Relaxed structures from a DFT study of Si2Cl6 adsorbed on bare Mo(110)

They can include metastable forms and reference structures, such as a clean host or a free molecule. Learned potentials proposed many of the starting structures, and made any amorphous part.

A slab (Cl6Mo64Si2), relaxed in r2SCAN+rVV10 with the first 32 atoms held:
72
Lattice="10.8912 0 0 -3.6304 10.2683 0 0 0 28" pbc="T T F"
Mo 0.908 1.284 5
Mo 3.63 1.284 5
Mo 6.353 1.284 5
Mo 9.076 1.284 5
Mo 0 3.851 5
Mo 2.723 3.851 5
Mo 5.446 3.851 5
Mo 8.168 3.851 5
Mo -0.908 6.418 5
Mo 1.815 6.418 5
Mo 4.538 6.418 5
Mo 7.261 6.418 5
Mo -1.815 8.985 5
Mo 0.908 8.985 5
Mo 3.63 8.985 5
Mo 6.353 8.985 5
Mo 0 0 7.223
Mo 2.723 0 7.223
Mo 5.446 0 7.223
Mo 8.168 0 7.223
Mo -0.908 2.567 7.223
Mo 1.815 2.567 7.223
Mo 4.538 2.567 7.223
Mo 7.261 2.567 7.223
Mo -1.815 5.134 7.223
Mo 0.908 5.134 7.223
Mo 3.63 5.134 7.223
Mo 6.353 5.134 7.223
Mo -2.723 7.701 7.223
Mo 0 7.701 7.223
Mo 2.723 7.701 7.223
Mo 5.446 7.701 7.223
Mo 0.878 1.269 9.424
Mo 6.329 1.301 9.422
Mo 2.748 3.833 9.423
Mo 8.198 3.864 9.423
Mo -0.9 6.412 9.413
Mo 4.541 6.45 9.424
Mo 0.904 8.952 9.423
Mo 6.346 8.99 9.413
Mo 3.619 1.268 9.459
Mo 9.065 1.292 9.488
Mo 0.012 3.841 9.488
Mo 5.457 3.866 9.459
Mo 1.828 6.41 9.488
Mo 7.268 6.428 9.455
Mo -1.823 8.974 9.455
Mo 3.618 8.992 9.488
Mo 6.355 5.137 11.548
Mo -0.909 10.266 11.548
Mo 8.129 0.028 11.62
Mo 0.948 5.105 11.619
Mo -1.801 5.151 11.578
Mo -2.724 7.702 11.574
Mo -0.011 7.682 11.578
Mo 5.458 7.72 11.579
Mo 7.248 10.251 11.579
Mo 1.786 2.51 11.668
Mo -0.908 2.567 11.676
Mo 4.538 2.567 11.75
Mo 7.291 2.625 11.667
Mo 3.675 5.181 11.668
Mo 2.723 7.702 11.676
Mo 1.771 10.221 11.667
Si 6.091 1.469 13.448
Si 2.986 3.665 13.449
Cl 0.384 1.454 13.558
Cl 8.69 3.679 13.557
Cl 4.202 6.855 13.557
Cl 1.243 8.551 13.556
Cl 6.292 1.326 15.485
Cl 2.791 3.805 15.487

A slab (Cl6Mo64Si2), relaxed in r2SCAN+rVV10 with the first 32 atoms held:
72
Lattice="10.8912 0 0 -3.6304 10.2683 0 0 0 28" pbc="T T F"
Mo 0.908 1.284 5
Mo 3.63 1.284 5
Mo 6.353 1.284 5
Mo 9.076 1.284 5
Mo 0 3.851 5
Mo 2.723 3.851 5
Mo 5.446 3.851 5
Mo 8.168 3.851 5
Mo -0.908 6.418 5
Mo 1.815 6.418 5
Mo 4.538 6.418 5
Mo 7.261 6.418 5
Mo -1.815 8.985 5
Mo 0.908 8.985 5
Mo 3.63 8.985 5
Mo 6.353 8.985 5
Mo 0 0 7.223
Mo 2.723 0 7.223
Mo 5.446 0 7.223
Mo 8.168 0 7.223
Mo -0.908 2.567 7.223
Mo 1.815 2.567 7.223
Mo 4.538 2.567 7.223
Mo 7.261 2.567 7.223
Mo -1.815 5.134 7.223
Mo 0.908 5.134 7.223
Mo 3.63 5.134 7.223
Mo 6.353 5.134 7.223
Mo -2.723 7.701 7.223
Mo 0 7.701 7.223
Mo 2.723 7.701 7.223
Mo 5.446 7.701 7.223
Mo 3.645 1.283 9.436
Mo 6.336 1.268 9.436
Mo 8.166 3.83 9.413
Mo 2.694 3.854 9.441
Mo -0.894 6.429 9.412
Mo 1.838 6.419 9.45
Mo 0.921 8.996 9.396
Mo 6.368 8.992 9.444
Mo 0.893 1.295 9.471
Mo 9.056 1.28 9.453
Mo 5.442 3.846 9.477
Mo -0.002 3.852 9.478
Mo 4.548 6.409 9.465
Mo 7.247 6.414 9.455
Mo -1.815 8.995 9.47
Mo 3.638 8.98 9.459
Mo 0.072 7.698 11.541
Mo 10.813 0.043 11.605
Mo 1.875 2.534 11.566
Mo 4.455 2.609 11.604
Mo 3.651 5.142 11.619
Mo 9.036 5.177 11.583
Mo 2.671 7.745 11.595
Mo 5.455 7.694 11.61
Mo -0.924 10.232 11.622
Mo 1.813 10.241 11.578
Mo 4.617 10.207 11.59
Mo 7.24 2.529 11.664
Mo 9.926 2.578 11.744
Mo 6.391 5.097 11.67
Mo 0.908 5.167 11.726
Mo -2.657 7.748 11.695
Si 8.22 3.902 13.434
Si -0.875 6.451 13.4
Cl 5.713 1.559 13.49
Cl 5.009 6.1 13.545
Cl 0.746 3.306 13.567
Cl -2.463 9.608 13.588
Cl -0.829 6.611 15.446
Cl 8.012 3.775 15.467

A slab (Cl6Mo64Si2), relaxed in r2SCAN+rVV10 with the first 32 atoms held:
72
Lattice="10.8912 0 0 -3.6304 10.2683 0 0 0 28" pbc="T T F"
Mo 0.908 1.284 5
Mo 3.63 1.284 5
Mo 6.353 1.284 5
Mo 9.076 1.284 5
Mo 0 3.851 5
Mo 2.723 3.851 5
Mo 5.446 3.851 5
Mo 8.168 3.851 5
Mo -0.908 6.418 5
Mo 1.815 6.418 5
Mo 4.538 6.418 5
Mo 7.261 6.418 5
Mo -1.815 8.985 5
Mo 0.908 8.985 5
Mo 3.63 8.985 5
Mo 6.353 8.985 5
Mo 0 0 7.223
Mo 2.723 0 7.223
Mo 5.446 0 7.223
Mo 8.168 0 7.223
Mo -0.908 2.567 7.223
Mo 1.815 2.567 7.223
Mo 4.538 2.567 7.223
Mo 7.261 2.567 7.223
Mo -1.815 5.134 7.223
Mo 0.908 5.134 7.223
Mo 3.63 5.134 7.223
Mo 6.353 5.134 7.223
Mo -2.723 7.701 7.223
Mo 0 7.701 7.223
Mo 2.723 7.701 7.223
Mo 5.446 7.701 7.223
Mo 0.937 1.298 9.423
Mo 6.378 1.266 9.424
Mo 2.73 3.846 9.413
Mo 8.172 3.883 9.423
Mo -0.914 6.423 9.413
Mo 4.535 6.385 9.423
Mo 0.878 8.971 9.424
Mo 6.328 9.003 9.422
Mo 3.642 1.274 9.488
Mo 9.087 1.299 9.459
Mo 5.458 3.843 9.488
Mo 0.007 3.861 9.455
Mo 1.808 6.407 9.455
Mo 7.248 6.426 9.488
Mo -1.827 8.994 9.488
Mo 3.619 8.969 9.459
Mo -0.906 2.57 11.548
Mo 2.721 7.699 11.549
Mo 4.578 2.539 11.619
Mo 1.829 2.584 11.578
Mo 0.907 5.135 11.574
Mo 3.619 5.115 11.578
Mo -1.804 5.153 11.578
Mo -0.014 7.684 11.579
Mo 8.128 7.73 11.62
Mo 2.723 0 11.676
Mo 0.03 0.058 11.666
Mo 7.305 2.615 11.667
Mo 6.353 5.135 11.675
Mo 5.401 7.654 11.667
Mo 1.786 10.211 11.668
Mo 8.168 -0.001 11.752
Si 6.612 1.101 13.449
Si 6.094 9.169 13.447
Cl 1.429 1.112 13.556
Cl 7.832 4.287 13.556
Cl 4.875 5.983 13.556
Cl 0.384 9.156 13.557
Cl 6.4 1.254 15.484
Cl 6.299 9.025 15.484

A slab (Cl6Mo64Si2), relaxed in r2SCAN+rVV10 with the first 32 atoms held:
72
Lattice="10.8912 0 0 -3.6304 10.2683 0 0 0 28" pbc="T T F"
Mo 0.908 1.284 5
Mo 3.63 1.284 5
Mo 6.353 1.284 5
Mo 9.076 1.284 5
Mo 0 3.851 5
Mo 2.723 3.851 5
Mo 5.446 3.851 5
Mo 8.168 3.851 5
Mo -0.908 6.418 5
Mo 1.815 6.418 5
Mo 4.538 6.418 5
Mo 7.261 6.418 5
Mo -1.815 8.985 5
Mo 0.908 8.985 5
Mo 3.63 8.985 5
Mo 6.353 8.985 5
Mo 0 0 7.223
Mo 2.723 0 7.223
Mo 5.446 0 7.223
Mo 8.168 0 7.223
Mo -0.908 2.567 7.223
Mo 1.815 2.567 7.223
Mo 4.538 2.567 7.223
Mo 7.261 2.567 7.223
Mo -1.815 5.134 7.223
Mo 0.908 5.134 7.223
Mo 3.63 5.134 7.223
Mo 6.353 5.134 7.223
Mo -2.723 7.701 7.223
Mo 0 7.701 7.223
Mo 2.723 7.701 7.223
Mo 5.446 7.701 7.223
Mo 0.913 1.281 9.448
Mo 3.63 1.283 9.445
Mo 6.348 1.286 9.449
Mo -1.809 8.978 9.45
Mo 9.076 1.283 9.46
Mo 0.001 3.849 9.453
Mo 2.715 3.859 9.461
Mo 5.438 3.857 9.45
Mo 8.165 3.856 9.454
Mo -0.897 6.415 9.463
Mo 1.815 6.418 9.474
Mo 4.527 6.419 9.463
Mo 7.261 6.417 9.451
Mo 0.915 8.976 9.46
Mo 3.629 8.986 9.453
Mo 6.356 8.979 9.453
Mo 2.716 0.02 11.57
Mo 5.449 0.039 11.574
Mo 8.178 0.03 11.558
Mo 1.812 2.528 11.575
Mo 4.543 2.547 11.571
Mo 9.973 2.535 11.557
Mo 7.248 2.573 11.599
Mo 0.88 5.083 11.632
Mo 3.63 5.116 11.639
Mo 6.363 5.13 11.577
Mo 9.041 5.13 11.58
Mo -0.001 7.719 11.637
Mo 5.48 7.705 11.578
Mo 8.158 7.705 11.577
Mo 2.75 7.751 11.633
Mo -3.618 10.261 11.599
Cl 0.059 4.634 14.176
Cl 3.532 8.206 14.195
Cl 3.888 4.864 14.345
Cl -0.289 7.978 14.334
Si 0.631 6.342 15.206
Si 2.957 6.495 15.214
Cl -0.073 6.201 17.114
Cl 3.644 6.63 17.129

A slab (Cl6Mo64Si2), relaxed in rev-vdW-DF2 with the first 32 atoms held:
72
Lattice="10.9054 0 0 -3.6351 10.2817 0 0 0 28.0364" pbc="T T F"
Mo 0.909 1.286 5.007
Mo 3.635 1.286 5.007
Mo 6.361 1.286 5.007
Mo 9.088 1.286 5.007
Mo 0 3.856 5.007
Mo 2.727 3.856 5.007
Mo 5.453 3.856 5.007
Mo 8.179 3.856 5.007
Mo -0.909 6.426 5.007
Mo 1.817 6.426 5.007
Mo 4.544 6.426 5.007
Mo 7.27 6.426 5.007
Mo -1.817 8.997 5.007
Mo 0.909 8.997 5.007
Mo 3.635 8.997 5.007
Mo 6.361 8.997 5.007
Mo 0 0 7.232
Mo 2.727 0 7.232
Mo 5.453 0 7.232
Mo 8.179 0 7.232
Mo -0.909 2.57 7.232
Mo 1.817 2.57 7.232
Mo 4.544 2.57 7.232
Mo 7.27 2.57 7.232
Mo -1.817 5.141 7.232
Mo 0.909 5.141 7.232
Mo 3.635 5.141 7.232
Mo 6.361 5.141 7.232
Mo -2.727 7.711 7.232
Mo 0 7.711 7.232
Mo 2.727 7.711 7.232
Mo 5.453 7.711 7.232
Mo 6.383 1.291 9.437
Mo 0.908 1.287 9.46
Mo 3.647 1.277 9.486
Mo 9.093 1.283 9.461
Mo -0.014 3.865 9.473
Mo 2.719 3.857 9.463
Mo 5.445 3.852 9.469
Mo 8.174 3.862 9.471
Mo -0.921 6.417 9.458
Mo 1.818 6.417 9.473
Mo 4.55 6.42 9.471
Mo 7.267 6.415 9.459
Mo -1.798 9.015 9.452
Mo 0.908 8.994 9.473
Mo 3.638 8.995 9.459
Mo 6.37 8.995 9.458
Mo 0.017 0.003 11.61
Mo 2.646 0.044 11.636
Mo 8.15 0.016 11.576
Mo -0.896 2.538 11.585
Mo 4.53 2.542 11.556
Mo 7.272 2.529 11.582
Mo 1.818 2.57 11.609
Mo 0.916 5.146 11.595
Mo 6.35 5.069 11.614
Mo 0.047 7.712 11.629
Mo 2.765 7.668 11.578
Mo 8.165 7.707 11.616
Mo 1.855 10.252 11.633
Mo 9.077 5.121 11.698
Mo 3.611 5.151 11.65
Mo 5.453 7.74 11.651
Cl 0.378 9.45 13.531
Cl 5.165 4.767 13.927
Si 8.314 6.985 13.942
Cl 4.898 8.059 14.231
Cl -1.736 4.923 14.271
Si 6.181 6.487 14.926
Cl -1.798 7.937 15.657
Cl 5.744 6.233 16.929

A slab (Cl6Mo64Si2), relaxed in vdW-DF2 with the first 32 atoms held:
72
Lattice="11.1831 0 0 -3.7277 10.5435 0 0 0 28.7504" pbc="T T F"
Mo 0.932 1.318 5.134
Mo 3.727 1.318 5.134
Mo 6.523 1.318 5.134
Mo 9.319 1.318 5.134
Mo 0 3.954 5.134
Mo 2.796 3.954 5.134
Mo 5.592 3.954 5.134
Mo 8.387 3.954 5.134
Mo -0.932 6.59 5.134
Mo 1.864 6.59 5.134
Mo 4.66 6.59 5.134
Mo 7.456 6.59 5.134
Mo -1.864 9.226 5.134
Mo 0.932 9.226 5.134
Mo 3.727 9.226 5.134
Mo 6.523 9.226 5.134
Mo 0 0 7.417
Mo 2.796 0 7.417
Mo 5.592 0 7.417
Mo 8.387 0 7.417
Mo -0.932 2.636 7.417
Mo 1.864 2.636 7.417
Mo 4.66 2.636 7.417
Mo 7.456 2.636 7.417
Mo -1.864 5.272 7.417
Mo 0.932 5.272 7.417
Mo 3.727 5.272 7.417
Mo 6.523 5.272 7.417
Mo -2.796 7.907 7.417
Mo 0 7.907 7.417
Mo 2.796 7.907 7.417
Mo 5.592 7.907 7.417
Mo 0.931 1.319 9.71
Mo 3.728 1.318 9.713
Mo 6.524 1.317 9.71
Mo 9.319 1.318 9.707
Mo 0.001 3.953 9.707
Mo 2.795 3.955 9.71
Mo 5.594 3.956 9.712
Mo 8.388 3.955 9.712
Mo -0.933 6.589 9.711
Mo 1.864 6.59 9.707
Mo 4.66 6.59 9.711
Mo 7.455 6.59 9.718
Mo -1.867 9.223 9.712
Mo 0.932 9.225 9.71
Mo 3.726 9.226 9.707
Mo 6.523 9.224 9.712
Mo -0.001 0.01 11.892
Mo 2.799 0.008 11.892
Mo 5.594 -0.001 11.901
Mo 8.386 0.002 11.898
Mo -0.932 2.633 11.898
Mo 1.861 2.636 11.901
Mo 4.657 2.628 11.892
Mo 7.456 2.626 11.894
Mo -1.857 5.264 11.892
Mo 0.931 5.271 11.898
Mo 3.716 5.27 11.889
Mo 6.519 5.263 11.909
Mo -2.793 7.915 11.912
Mo 0.011 7.909 11.889
Mo 2.796 7.909 11.898
Mo 5.584 7.915 11.89
Cl 5.85 4.759 15.316
Cl -2.251 8.427 15.286
Cl -1.554 5.186 15.958
Cl 5.154 8.003 15.974
Si 6.23 6.349 16.608
Si 8.561 6.845 16.593
Cl 5.635 5.817 18.516
Cl -2.004 7.39 18.492

A slab (Cl6Mo64Si2), relaxed in rev-vdW-DF2 with the first 32 atoms held:
72
Lattice="10.9054 0 0 -3.6351 10.2817 0 0 0 28.0364" pbc="T T F"
Mo 0.909 1.286 5.007
Mo 3.635 1.286 5.007
Mo 6.361 1.286 5.007
Mo 9.088 1.286 5.007
Mo 0 3.856 5.007
Mo 2.727 3.856 5.007
Mo 5.453 3.856 5.007
Mo 8.179 3.856 5.007
Mo -0.909 6.426 5.007
Mo 1.817 6.426 5.007
Mo 4.544 6.426 5.007
Mo 7.27 6.426 5.007
Mo -1.817 8.997 5.007
Mo 0.909 8.997 5.007
Mo 3.635 8.997 5.007
Mo 6.361 8.997 5.007
Mo 0 0 7.232
Mo 2.727 0 7.232
Mo 5.453 0 7.232
Mo 8.179 0 7.232
Mo -0.909 2.57 7.232
Mo 1.817 2.57 7.232
Mo 4.544 2.57 7.232
Mo 7.27 2.57 7.232
Mo -1.817 5.141 7.232
Mo 0.909 5.141 7.232
Mo 3.635 5.141 7.232
Mo 6.361 5.141 7.232
Mo -2.727 7.711 7.232
Mo 0 7.711 7.232
Mo 2.727 7.711 7.232
Mo 5.453 7.711 7.232
Mo 3.649 1.284 9.449
Mo 6.346 1.27 9.444
Mo 8.177 3.834 9.424
Mo -0.895 6.437 9.422
Mo 0.921 9.01 9.405
Mo 0.894 1.296 9.483
Mo 9.07 1.282 9.464
Mo 0 3.856 9.491
Mo 2.698 3.862 9.455
Mo 5.45 3.852 9.489
Mo 1.84 6.426 9.459
Mo 4.556 6.416 9.477
Mo 7.256 6.424 9.47
Mo -1.819 9.006 9.48
Mo 3.643 8.991 9.47
Mo 6.378 9.002 9.457
Mo 10.822 0.047 11.624
Mo 1.881 2.535 11.585
Mo 4.456 2.614 11.617
Mo 3.647 5.161 11.639
Mo 9.055 5.179 11.595
Mo 0.074 7.715 11.552
Mo 5.46 7.696 11.631
Mo 2.675 7.755 11.602
Mo -0.922 10.24 11.634
Mo 4.619 10.218 11.601
Mo 1.821 10.261 11.594
Mo 7.247 2.516 11.67
Mo 6.407 5.099 11.681
Mo 0.914 5.17 11.74
Mo -2.663 7.757 11.705
Mo 9.948 2.582 11.758
Si -0.864 6.465 13.425
Cl 5.699 1.577 13.514
Si 8.234 3.889 13.453
Cl 0.751 3.323 13.587
Cl 5.053 6.078 13.572
Cl -2.463 9.613 13.602
Cl 8 3.76 15.501
Cl -0.816 6.606 15.49

A slab (Cl6Mo64Si2), relaxed in vdW-DF2 with the first 32 atoms held:
72
Lattice="11.1831 0 0 -3.7277 10.5435 0 0 0 28.7504" pbc="T T F"
Mo 0.932 1.318 5.134
Mo 3.727 1.318 5.134
Mo 6.523 1.318 5.134
Mo 9.319 1.318 5.134
Mo 0 3.954 5.134
Mo 2.796 3.954 5.134
Mo 5.592 3.954 5.134
Mo 8.387 3.954 5.134
Mo -0.932 6.59 5.134
Mo 1.864 6.59 5.134
Mo 4.66 6.59 5.134
Mo 7.456 6.59 5.134
Mo -1.864 9.226 5.134
Mo 0.932 9.226 5.134
Mo 3.727 9.226 5.134
Mo 6.523 9.226 5.134
Mo 0 0 7.417
Mo 2.796 0 7.417
Mo 5.592 0 7.417
Mo 8.387 0 7.417
Mo -0.932 2.636 7.417
Mo 1.864 2.636 7.417
Mo 4.66 2.636 7.417
Mo 7.456 2.636 7.417
Mo -1.864 5.272 7.417
Mo 0.932 5.272 7.417
Mo 3.727 5.272 7.417
Mo 6.523 5.272 7.417
Mo -2.796 7.907 7.417
Mo 0 7.907 7.417
Mo 2.796 7.907 7.417
Mo 5.592 7.907 7.417
Mo 0.946 9.243 9.643
Mo 0.914 1.333 9.729
Mo 3.74 1.317 9.692
Mo 6.504 1.298 9.689
Mo 9.305 1.313 9.706
Mo 5.59 3.948 9.735
Mo 8.383 3.928 9.674
Mo -0.004 3.959 9.741
Mo 2.765 3.964 9.696
Mo -0.917 6.6 9.663
Mo 1.885 6.589 9.701
Mo 4.675 6.577 9.725
Mo 7.446 6.586 9.722
Mo -1.865 9.238 9.728
Mo 3.736 9.219 9.708
Mo 6.538 9.229 9.699
Mo 11.093 0.044 11.924
Mo 1.939 2.611 11.875
Mo 4.549 2.686 11.907
Mo 3.741 5.298 11.931
Mo 9.284 5.319 11.929
Mo 0.073 7.914 11.852
Mo 5.596 7.893 11.927
Mo 2.74 7.965 11.885
Mo -0.939 10.496 11.919
Mo 1.866 10.514 11.892
Mo 4.744 10.469 11.89
Mo 7.445 2.575 11.97
Mo 6.576 5.219 11.981
Mo 0.942 5.321 12.029
Mo -2.742 7.936 11.983
Mo 10.174 2.642 12.053
Si 8.44 3.961 13.786
Si -0.876 6.665 13.755
Cl 5.767 1.608 13.9
Cl 0.819 3.374 13.978
Cl 5.196 6.223 13.966
Cl -2.522 9.962 14.003
Cl -0.825 6.795 15.847
Cl 8.226 3.843 15.862
